Relaxed structures from a DFT study of these cases:
- atomic H on the Ru/Si-terminated CsCl-type RuSi(110) surface; 1.4 H atoms/nm²
- subsurface interstitial H under the Ru/Si-terminated CsCl-type RuSi(110) surface; 1.4 H atoms/nm²
- inward diffusion of H at the Ru/Si-terminated CsCl-type RuSi(110) surface; 1.4 H atoms/nm²
- outward diffusion of H at the Ru/Si-terminated CsCl-type RuSi(110) surface; 1.4 H atoms/nm²
- the transition state for diffusion of H into the Ru/Si-terminated CsCl-type RuSi(110) surface; 1.4 H atoms/nm²

They can include metastable forms, forms that only their symmetry keeps from distorting, and reference structures, such as a clean host or a free molecule. Many lattices were held, and may come from another functional. Learned potentials proposed many of the starting structures, and made any amorphous part.

A slab (1 H, 36 Ru and 36 Si atoms), relaxed in rev-vdW-DF2 with the first 24 atoms held:
73
Lattice="8.7915 0 0 -2.9305 8.2887 0 0 0 23.9" pbc="T T F"
Ru 4.396 0 5.5
Si 1.954 0.691 5.5
Ru -0.488 1.381 5.5
Si 5.861 2.072 5.5
Ru 3.419 2.763 5.5
Si 0.977 3.454 5.5
Ru -1.465 4.144 5.5
Si 4.884 4.835 5.5
Ru 2.442 5.526 5.5
Si 0 6.216 5.5
Ru -2.442 6.907 5.5
Si 3.907 7.598 5.5
Si 0 0 7.572
Ru 6.349 0.691 7.572
Si 3.907 1.381 7.572
Ru 1.465 2.072 7.572
Si -0.977 2.763 7.572
Ru 5.373 3.454 7.572
Si 2.93 4.144 7.572
Ru 0.488 4.835 7.572
Si -1.954 5.526 7.572
Ru 4.396 6.216 7.572
Si 1.954 6.907 7.572
Ru -0.489 7.598 7.572
Ru 4.395 0.001 9.629
Si 1.953 0.691 9.643
Ru -0.488 1.381 9.629
Si 5.862 2.071 9.646
Ru 3.421 2.765 9.635
Si 0.975 3.456 9.646
Ru 7.321 4.144 9.629
Si 4.884 4.835 9.645
Ru 2.446 5.528 9.628
Si 0.001 6.215 9.646
Ru 6.347 6.907 9.635
Si 3.906 7.6 9.646
Si -0.001 0.001 11.728
Ru 6.349 0.691 11.697
Si 3.908 1.382 11.728
Ru 1.46 2.07 11.699
Si -0.976 2.766 11.727
Ru 5.38 3.458 11.71
Si 2.926 4.146 11.725
Ru 0.488 4.837 11.682
Si -1.95 5.525 11.725
Ru 4.388 6.214 11.709
Si 1.953 6.905 11.726
Ru -0.484 7.602 11.699
Ru 4.403 0.003 13.739
Ru 8.295 1.379 13.739
Ru 3.409 2.758 13.729
Ru -1.431 4.157 13.744
Ru 2.408 5.514 13.743
Ru -2.433 6.912 13.728
Si 1.953 0.691 13.837
Si 5.864 2.072 13.84
Si 0.986 3.423 13.837
Si 4.884 4.835 13.827
Si -0.009 6.247 13.837
Si 3.903 7.598 13.84
Ru 6.348 0.691 15.784
Ru 1.459 2.062 15.773
Ru 5.355 3.462 15.756
Ru 0.488 4.836 15.833
Ru 4.413 6.21 15.756
Ru -0.484 7.609 15.773
Si 3.909 1.393 15.933
Si 7.793 2.788 15.932
Si 2.921 4.165 15.945
Si -1.945 5.507 15.946
Si 1.974 6.883 15.931
Si 5.858 8.277 15.934
H 0.481 4.833 17.472

A slab (1 H, 36 Ru and 36 Si atoms), relaxed in rev-vdW-DF2 with the first 24 atoms held:
73
Lattice="8.7915 0 0 -2.9305 8.2887 0 0 0 23.9" pbc="T T F"
Ru 4.396 0 5.5
Si 1.954 0.691 5.5
Ru -0.488 1.381 5.5
Si 5.861 2.072 5.5
Ru 3.419 2.763 5.5
Si 0.977 3.454 5.5
Ru -1.465 4.144 5.5
Si 4.884 4.835 5.5
Ru 2.442 5.526 5.5
Si 0 6.216 5.5
Ru -2.442 6.907 5.5
Si 3.907 7.598 5.5
Si 0 0 7.572
Ru 6.349 0.691 7.572
Si 3.907 1.381 7.572
Ru 1.465 2.072 7.572
Si -0.977 2.763 7.572
Ru 5.373 3.454 7.572
Si 2.93 4.144 7.572
Ru 0.488 4.835 7.572
Si -1.954 5.526 7.572
Ru 4.396 6.216 7.572
Si 1.954 6.907 7.572
Ru -0.489 7.598 7.572
Ru 4.397 0.001 9.631
Si 1.952 0.691 9.644
Ru -0.489 1.381 9.631
Si 5.862 2.072 9.645
Ru 3.42 2.763 9.633
Si 0.977 3.453 9.647
Ru 7.324 4.143 9.633
Si 4.884 4.835 9.645
Ru 2.443 5.526 9.631
Si 0 6.215 9.644
Ru 6.347 6.906 9.632
Si 3.907 7.598 9.644
Ru 6.353 0.691 11.703
Si 3.907 1.377 11.726
Ru 1.462 2.07 11.699
Si -0.975 2.763 11.726
Ru 5.372 3.454 11.709
Si 2.928 4.143 11.725
Ru 0.491 4.834 11.696
Si -1.952 5.528 11.725
Ru 4.391 6.216 11.706
Si 1.951 6.909 11.724
Ru -0.488 7.597 11.696
Si -2.928 8.286 11.727
Ru -0.485 1.38 13.744
Ru 3.405 2.754 13.739
Ru -1.449 4.153 13.738
Ru 2.43 5.523 13.744
Ru -2.433 6.913 13.738
Ru 1.459 8.284 13.736
Si 1.959 0.678 13.842
Si 5.857 2.066 13.835
Si 0.973 3.447 13.833
Si 4.896 4.838 13.827
Si -0.003 6.227 13.832
Si 3.906 7.597 13.836
Ru 6.333 0.677 15.773
Ru 1.444 2.101 15.8
Ru 5.371 3.454 15.76
Ru 0.503 4.774 15.808
Ru 4.414 6.219 15.767
Ru -0.478 7.585 15.781
Si -0.001 0.002 15.95
Si 3.904 1.394 15.94
Si 7.773 2.743 15.902
Si 2.982 4.166 15.879
Si 1.968 6.878 15.948
Si -1.944 5.512 15.961
H 1.343 3.623 16.997

A slab (1 H, 36 Ru and 36 Si atoms), relaxed in rev-vdW-DF2 with the first 24 atoms held:
73
Lattice="8.7915 0 0 -2.9305 8.2887 0 0 0 23.9" pbc="T T F"
Ru 4.396 0 5.5
Si 1.954 0.691 5.5
Ru -0.488 1.381 5.5
Si 5.861 2.072 5.5
Ru 3.419 2.763 5.5
Si 0.977 3.454 5.5
Ru -1.465 4.144 5.5
Si 4.884 4.835 5.5
Ru 2.442 5.526 5.5
Si 0 6.216 5.5
Ru -2.442 6.907 5.5
Si 3.907 7.598 5.5
Si 0 0 7.572
Ru 6.349 0.691 7.572
Si 3.907 1.381 7.572
Ru 1.465 2.072 7.572
Si -0.977 2.763 7.572
Ru 5.373 3.454 7.572
Si 2.93 4.144 7.572
Ru 0.488 4.835 7.572
Si -1.954 5.526 7.572
Ru 4.396 6.216 7.572
Si 1.954 6.907 7.572
Ru -0.489 7.598 7.572
Ru 4.396 0 9.626
Si 1.95 0.689 9.644
Ru -0.489 1.383 9.629
Si 5.862 2.073 9.644
Ru 3.418 2.762 9.63
Si 0.974 3.452 9.647
Ru -1.463 4.146 9.633
Si 4.887 4.836 9.646
Ru 2.442 5.527 9.632
Si -0.001 6.216 9.644
Ru -2.443 6.907 9.628
Si 3.91 7.6 9.644
Si 0.001 -0.001 11.731
Ru 6.351 0.692 11.695
Si 3.911 1.368 11.709
Ru 1.457 2.069 11.701
Si 7.811 2.76 11.722
Ru 5.371 3.457 11.7
Si 2.933 4.142 11.707
Ru 0.493 4.83 11.71
Si -1.952 5.527 11.724
Ru 4.404 6.219 11.701
Si 1.952 6.914 11.713
Ru -0.488 7.594 11.691
Ru 8.284 1.367 13.742
Ru 3.429 2.709 13.716
Ru 7.319 4.14 13.739
Ru 2.452 5.563 13.728
Ru -2.421 6.918 13.742
Ru 1.467 8.28 13.728
Si 5.857 2.069 13.849
Si 0.913 3.423 13.829
Si 4.929 4.864 13.837
Si 0.002 6.223 13.848
Si 1.955 0.687 13.852
Si 3.906 7.602 13.853
H 2.862 4.107 14.519
Ru 6.327 0.694 15.79
Ru 1.451 2.095 15.778
Ru 5.337 3.478 15.777
Ru 0.509 4.82 15.771
Ru 4.419 6.212 15.786
Ru -0.465 7.604 15.792
Si 0.004 0.014 15.939
Si 3.887 1.416 15.935
Si -1.922 5.509 15.949
Si 1.975 6.876 15.942
Si 7.777 2.788 15.952
Si 2.926 4.191 16.4

A slab (1 H, 36 Ru and 36 Si atoms), relaxed in rev-vdW-DF2 with the first 24 atoms held:
73
Lattice="8.7915 0 0 -2.9305 8.2887 0 0 0 23.9" pbc="T T F"
Ru 4.396 0 5.5
Si 1.954 0.691 5.5
Ru -0.488 1.381 5.5
Si 5.861 2.072 5.5
Ru 3.419 2.763 5.5
Si 0.977 3.454 5.5
Ru -1.465 4.144 5.5
Si 4.884 4.835 5.5
Ru 2.442 5.526 5.5
Si 0 6.216 5.5
Ru -2.442 6.907 5.5
Si 3.907 7.598 5.5
Si 0 0 7.572
Ru 6.349 0.691 7.572
Si 3.907 1.381 7.572
Ru 1.465 2.072 7.572
Si -0.977 2.763 7.572
Ru 5.373 3.454 7.572
Si 2.93 4.144 7.572
Ru 0.488 4.835 7.572
Si -1.954 5.526 7.572
Ru 4.396 6.216 7.572
Si 1.954 6.907 7.572
Ru -0.489 7.598 7.572
Ru -0.476 1.386 9.617
Si 5.862 2.072 9.645
Ru 3.412 2.763 9.634
Si 0.973 3.452 9.632
Ru 7.321 4.146 9.633
Si 4.881 4.833 9.65
Ru 2.444 5.527 9.639
Ru -2.441 6.908 9.645
Si 3.909 7.601 9.646
Ru 1.46 8.287 9.629
Si 1.954 0.688 9.651
Si -0.002 6.221 9.652
Ru 6.369 0.696 11.658
Si 3.909 1.384 11.724
Ru 1.45 2.073 11.702
Si 7.8 2.756 11.722
Ru 5.357 3.451 11.705
Si 2.926 4.141 11.737
Ru 0.481 4.825 11.695
Si 6.832 5.528 11.734
Ru 4.4 6.215 11.721
Si 1.959 6.903 11.722
Ru -0.472 7.603 11.725
Si 5.854 8.285 11.732
Ru 4.512 0.031 13.692
Ru 8.255 1.378 13.748
Ru 7.299 4.12 13.739
Ru 2.424 5.519 13.748
Si 1.835 0.784 13.82
Ru 3.399 2.742 13.753
Si 4.873 4.833 13.844
Si -0.024 6.079 13.816
Ru -2.421 6.916 13.766
Si 5.841 2.083 13.868
Si 0.964 3.451 13.855
Si 3.926 7.588 13.864
H 0.123 7.823 14.387
Ru 6.329 0.685 15.817
Ru 1.432 2.069 15.798
Ru 5.352 3.464 15.79
Ru 0.465 4.825 15.795
Ru 4.4 6.21 15.782
Ru -0.497 7.594 15.849
Si 3.883 1.45 16.024
Si 7.778 2.757 15.983
Si 2.909 4.147 15.979
Si 6.829 5.526 15.991
Si 1.98 6.84 16.025
Si 5.838 8.28 15.983

A slab (1 H, 36 Ru and 36 Si atoms), relaxed in rev-vdW-DF2 with the first 24 atoms held:
73
Lattice="8.7915 0 0 -2.9305 8.2887 0 0 0 23.9" pbc="T T F"
Ru 4.396 0 5.5
Si 1.954 0.691 5.5
Ru -0.488 1.381 5.5
Si 5.861 2.072 5.5
Ru 3.419 2.763 5.5
Si 0.977 3.454 5.5
Ru -1.465 4.144 5.5
Si 4.884 4.835 5.5
Ru 2.442 5.526 5.5
Si 0 6.216 5.5
Ru -2.442 6.907 5.5
Si 3.907 7.598 5.5
Si 0 0 7.572
Ru 6.349 0.691 7.572
Si 3.907 1.381 7.572
Ru 1.465 2.072 7.572
Si -0.977 2.763 7.572
Ru 5.373 3.454 7.572
Si 2.93 4.144 7.572
Ru 0.488 4.835 7.572
Si -1.954 5.526 7.572
Ru 4.396 6.216 7.572
Si 1.954 6.907 7.572
Ru -0.489 7.598 7.572
Si 1.955 0.692 9.649
Ru 8.303 1.378 9.638
Si 5.867 2.059 9.631
Ru 3.408 2.759 9.625
Si 0.979 3.456 9.647
Ru -1.455 4.147 9.623
Si 4.881 4.849 9.631
Ru 2.445 5.529 9.632
Si 0.001 6.213 9.649
Ru 6.348 6.91 9.638
Ru 1.464 8.287 9.64
Si 3.906 7.597 9.657
Ru 5.361 3.448 11.614
Ru 6.343 0.694 11.717
Si 3.909 1.374 11.734
Ru 1.464 2.066 11.717
Si -0.952 2.749 11.719
Si 2.923 4.149 11.733
Ru 0.496 4.837 11.696
Si -1.946 5.549 11.72
Ru 4.391 6.208 11.717
Si 1.954 6.905 11.74
Ru -0.494 7.598 11.718
Si 5.855 8.285 11.746
H 5.889 3.639 13.204
Ru 3.451 2.772 13.723
Ru 8.29 1.376 13.767
Ru -1.407 4.157 13.755
Ru 2.421 5.527 13.761
Ru 6.331 6.892 13.765
Ru 1.452 8.271 13.761
Si 1.958 0.697 13.854
Si 5.856 1.93 13.937
Si 1 3.444 13.854
Si 4.787 4.941 13.941
Si -0.017 6.223 13.867
Si 3.901 7.596 13.884
Ru 1.487 2.076 15.781
Ru 5.4 3.461 15.787
Ru 0.484 4.828 15.798
Ru -0.507 7.604 15.795
Ru 6.34 0.667 15.852
Ru 4.368 6.231 15.855
Si 0 0.014 16.003
Si 3.907 1.394 16.007
Si -0.961 2.74 15.992
Si 2.938 4.13 15.997
Si -1.957 5.541 15.989
Si 1.924 6.903 15.996

A slab (1 H, 36 Ru and 36 Si atoms), relaxed in rev-vdW-DF2 with the first 24 atoms held:
73
Lattice="8.7915 0 0 -2.9305 8.2887 0 0 0 23.9" pbc="T T F"
Ru 4.396 0 5.5
Si 1.954 0.691 5.5
Ru -0.488 1.381 5.5
Si 5.861 2.072 5.5
Ru 3.419 2.763 5.5
Si 0.977 3.454 5.5
Ru -1.465 4.144 5.5
Si 4.884 4.835 5.5
Ru 2.442 5.526 5.5
Si 0 6.216 5.5
Ru -2.442 6.907 5.5
Si 3.907 7.598 5.5
Si 0 0 7.572
Ru 6.349 0.691 7.572
Si 3.907 1.381 7.572
Ru 1.465 2.072 7.572
Si -0.977 2.763 7.572
Ru 5.373 3.454 7.572
Si 2.93 4.144 7.572
Ru 0.488 4.835 7.572
Si -1.954 5.526 7.572
Ru 4.396 6.216 7.572
Si 1.954 6.907 7.572
Ru -0.489 7.598 7.572
Ru 4.4 0.003 9.629
Si 1.948 0.701 9.636
Ru 8.3 1.38 9.636
Si 5.861 2.07 9.648
Ru 3.421 2.765 9.635
Si 0.98 3.443 9.636
Ru 7.325 4.144 9.638
Si 4.876 4.833 9.638
Ru 2.449 5.53 9.63
Si 0.004 6.218 9.625
Ru 6.344 6.906 9.642
Si 3.903 7.599 9.647
Si -0.004 0.01 11.741
Ru 6.344 0.691 11.714
Si 3.902 1.381 11.745
Ru 1.468 2.073 11.706
Si -0.972 2.76 11.741
Ru 5.368 3.445 11.712
Si 2.932 4.14 11.744
Ru 0.527 4.797 11.672
Si 6.724 5.488 11.715
Ru 4.38 6.219 11.722
Si 1.968 6.922 11.745
Ru -0.489 7.648 11.672
H -0.369 6.084 12.314
Ru -1.431 4.157 13.746
Ru -2.417 6.926 13.749
Ru 8.301 1.385 13.751
Ru 3.429 2.77 13.754
Ru 2.425 5.521 13.761
Ru 1.442 8.286 13.758
Si 1.956 0.697 13.874
Si 5.868 2.079 13.859
Si 0.984 3.458 13.874
Si 4.892 4.841 13.865
Si 3.908 7.602 13.861
Si 0.038 6.235 14.074
Ru 6.335 0.69 15.79
Ru 1.469 2.079 15.799
Ru 5.4 3.466 15.789
Ru 4.404 6.224 15.787
Ru 0.505 4.808 15.87
Ru -0.502 7.637 15.87
Si 8.773 0.024 15.985
Si 3.91 1.416 15.989
Si 7.821 2.739 15.986
Si 2.958 4.133 15.99
Si -1.948 5.537 15.993
Si 1.963 6.907 16.008

A slab (1 H, 36 Ru and 36 Si atoms), relaxed in rev-vdW-DF2 with the first 24 atoms held:
73
Lattice="8.7915 0 0 -2.9305 8.2887 0 0 0 23.9" pbc="T T F"
Ru 4.396 0 5.5
Si 1.954 0.691 5.5
Ru -0.488 1.381 5.5
Si 5.861 2.072 5.5
Ru 3.419 2.763 5.5
Si 0.977 3.454 5.5
Ru -1.465 4.144 5.5
Si 4.884 4.835 5.5
Ru 2.442 5.526 5.5
Si 0 6.216 5.5
Ru -2.442 6.907 5.5
Si 3.907 7.598 5.5
Si 0 0 7.572
Ru 6.349 0.691 7.572
Si 3.907 1.381 7.572
Ru 1.465 2.072 7.572
Si -0.977 2.763 7.572
Ru 5.373 3.454 7.572
Si 2.93 4.144 7.572
Ru 0.488 4.835 7.572
Si -1.954 5.526 7.572
Ru 4.396 6.216 7.572
Si 1.954 6.907 7.572
Ru -0.489 7.598 7.572
Si 1.944 0.692 9.642
Ru -0.487 1.385 9.636
Si 5.862 2.072 9.64
Ru 3.419 2.763 9.634
Ru -1.461 4.149 9.63
Si 4.874 4.853 9.63
Ru 2.44 5.528 9.637
Si -0.003 6.21 9.65
Ru -2.44 6.911 9.638
Ru 1.465 8.281 9.63
Si 0.975 3.454 9.652
Si 3.908 7.606 9.66
Ru 6.347 0.72 11.707
Si 3.86 1.299 11.669
Ru 1.471 2.068 11.711
Si -0.97 2.759 11.742
Ru 5.384 3.51 11.651
Si 2.91 4.164 11.73
Ru 0.486 4.831 11.715
Si -1.955 5.527 11.742
Ru 4.39 6.239 11.712
Si 1.959 6.911 11.749
Ru -0.488 7.583 11.718
Si 5.859 8.287 11.741
H 4.738 2.53 12.867
Ru 7.311 4.124 13.743
Ru 4.408 0.037 13.772
Ru -0.459 1.359 13.757
Ru 3.366 2.791 13.791
Ru 2.439 5.55 13.755
Ru -2.43 6.899 13.757
Si 1.973 0.672 13.875
Si 0.957 3.45 13.862
Si 4.894 4.853 13.882
Si 0.006 6.204 13.861
Si 3.918 7.58 13.877
Si 6.006 1.991 14.004
Ru 1.469 2.053 15.807
Ru 5.374 3.427 15.811
Ru 0.485 4.814 15.793
Ru 4.41 6.186 15.813
Ru -0.459 7.577 15.8
Ru 6.399 0.635 15.865
Si 3.922 1.356 15.998
Si -0.963 2.757 16.023
Si 2.929 4.132 15.997
Si -1.944 5.506 15.989
Si 1.97 6.867 15.998
Si -2.893 8.244 15.996

A slab (1 H, 36 Ru and 36 Si atoms), relaxed in rev-vdW-DF2 with the first 24 atoms held:
73
Lattice="8.7915 0 0 -2.9305 8.2887 0 0 0 23.9" pbc="T T F"
Ru 4.396 0 5.5
Si 1.954 0.691 5.5
Ru -0.488 1.381 5.5
Si 5.861 2.072 5.5
Ru 3.419 2.763 5.5
Si 0.977 3.454 5.5
Ru -1.465 4.144 5.5
Si 4.884 4.835 5.5
Ru 2.442 5.526 5.5
Si 0 6.216 5.5
Ru -2.442 6.907 5.5
Si 3.907 7.598 5.5
Si 0 0 7.572
Ru 6.349 0.691 7.572
Si 3.907 1.381 7.572
Ru 1.465 2.072 7.572
Si -0.977 2.763 7.572
Ru 5.373 3.454 7.572
Si 2.93 4.144 7.572
Ru 0.488 4.835 7.572
Si -1.954 5.526 7.572
Ru 4.396 6.216 7.572
Si 1.954 6.907 7.572
Ru -0.489 7.598 7.572
Ru 4.392 0.004 9.637
Ru -0.489 1.386 9.636
Ru 3.418 2.765 9.636
Si 0.984 3.453 9.65
Ru -1.46 4.14 9.631
Si 4.882 4.836 9.641
Ru 2.432 5.527 9.629
Si 0.009 6.222 9.64
Ru 6.348 6.907 9.635
Si 3.902 7.619 9.63
Si 1.952 0.69 9.653
Si 5.857 2.079 9.66
Ru 4.341 6.257 11.647
Si -0.002 0.027 11.729
Ru 6.337 0.715 11.713
Si 3.91 1.382 11.741
Ru 1.47 2.069 11.713
Ru 5.36 3.481 11.708
Si 2.94 4.134 11.744
Ru 0.503 4.821 11.719
Si -1.855 5.491 11.669
Si 1.941 6.912 11.742
Ru -0.493 7.59 11.713
Si 7.811 2.761 11.75
H 5.476 5.874 12.843
Ru 2.461 5.516 13.744
Ru 8.293 1.398 13.755
Ru 3.416 2.731 13.763
Ru 7.304 4.165 13.774
Ru -2.433 6.947 13.784
Ru 1.459 8.276 13.755
Si 1.956 0.682 13.867
Si 5.866 2.055 13.878
Si 0.979 3.443 13.865
Si 0.013 6.204 13.869
Si 3.886 7.601 13.882
Si 4.826 4.687 14.011
Ru 6.355 0.658 15.81
Ru 1.468 2.052 15.802
Ru 0.497 4.814 15.796
Ru 4.4 6.191 15.816
Ru -0.492 7.572 15.803
Ru 5.381 3.384 15.868
Si 3.906 1.331 16.002
Si -0.96 2.733 15.994
Si 2.922 4.124 16.023
Si 6.842 5.49 16.001
Si 1.954 6.887 15.984
Si 5.863 8.271 15.999

A slab (1 H, 36 Ru and 36 Si atoms), relaxed in rev-vdW-DF2 with the first 24 atoms held:
73
Lattice="8.7915 0 0 -2.9305 8.2887 0 0 0 23.9" pbc="T T F"
Ru 4.396 0 5.5
Si 1.954 0.691 5.5
Ru -0.488 1.381 5.5
Si 5.861 2.072 5.5
Ru 3.419 2.763 5.5
Si 0.977 3.454 5.5
Ru -1.465 4.144 5.5
Si 4.884 4.835 5.5
Ru 2.442 5.526 5.5
Si 0 6.216 5.5
Ru -2.442 6.907 5.5
Si 3.907 7.598 5.5
Si 0 0 7.572
Ru 6.349 0.691 7.572
Si 3.907 1.381 7.572
Ru 1.465 2.072 7.572
Si -0.977 2.763 7.572
Ru 5.373 3.454 7.572
Si 2.93 4.144 7.572
Ru 0.488 4.835 7.572
Si -1.954 5.526 7.572
Ru 4.396 6.216 7.572
Si 1.954 6.907 7.572
Ru -0.489 7.598 7.572
Si 1.957 0.695 9.645
Ru -0.488 1.382 9.618
Si 5.858 2.069 9.645
Ru 3.434 2.769 9.625
Si 0.98 3.453 9.644
Ru 7.317 4.143 9.638
Ru 2.443 5.526 9.635
Ru -2.433 6.909 9.637
Si 3.905 7.599 9.644
Ru 1.451 8.282 9.625
Si 4.884 4.835 9.65
Si 0 6.217 9.65
Ru 6.333 0.685 11.666
Si 3.907 1.383 11.725
Ru 1.482 2.079 11.667
Si -0.981 2.773 11.704
Ru 5.361 3.449 11.729
Si 2.921 4.142 11.731
Ru 0.476 4.834 11.702
Si -1.953 5.526 11.749
Ru 4.41 6.219 11.702
Si 1.964 6.912 11.73
Ru -0.478 7.602 11.728
Si -2.927 8.281 11.705
Ru 8.301 1.384 13.614
Ru 2.443 5.531 13.721
Ru 4.444 0.026 13.758
Si 1.935 0.684 13.846
Si 5.882 2.08 13.847
Ru 3.366 2.743 13.76
Si 0.956 3.455 13.848
Ru -1.465 4.15 13.758
Si 4.871 4.83 13.836
Si 0.016 6.223 13.836
Ru -2.443 6.912 13.759
Si 3.927 7.599 13.85
H -0.464 1.408 15.451
Ru 6.477 0.734 15.783
Ru 1.332 2.028 15.783
Ru 5.327 3.437 15.776
Ru 0.518 4.86 15.786
Ru 4.374 6.188 15.787
Ru -0.44 7.612 15.777
Si 3.911 1.381 15.925
Si -1.952 5.527 15.92
Si 2.89 4.068 15.956
Si 2 6.982 15.954
Si -1.086 3.088 16.242
Si 5.968 7.975 16.213
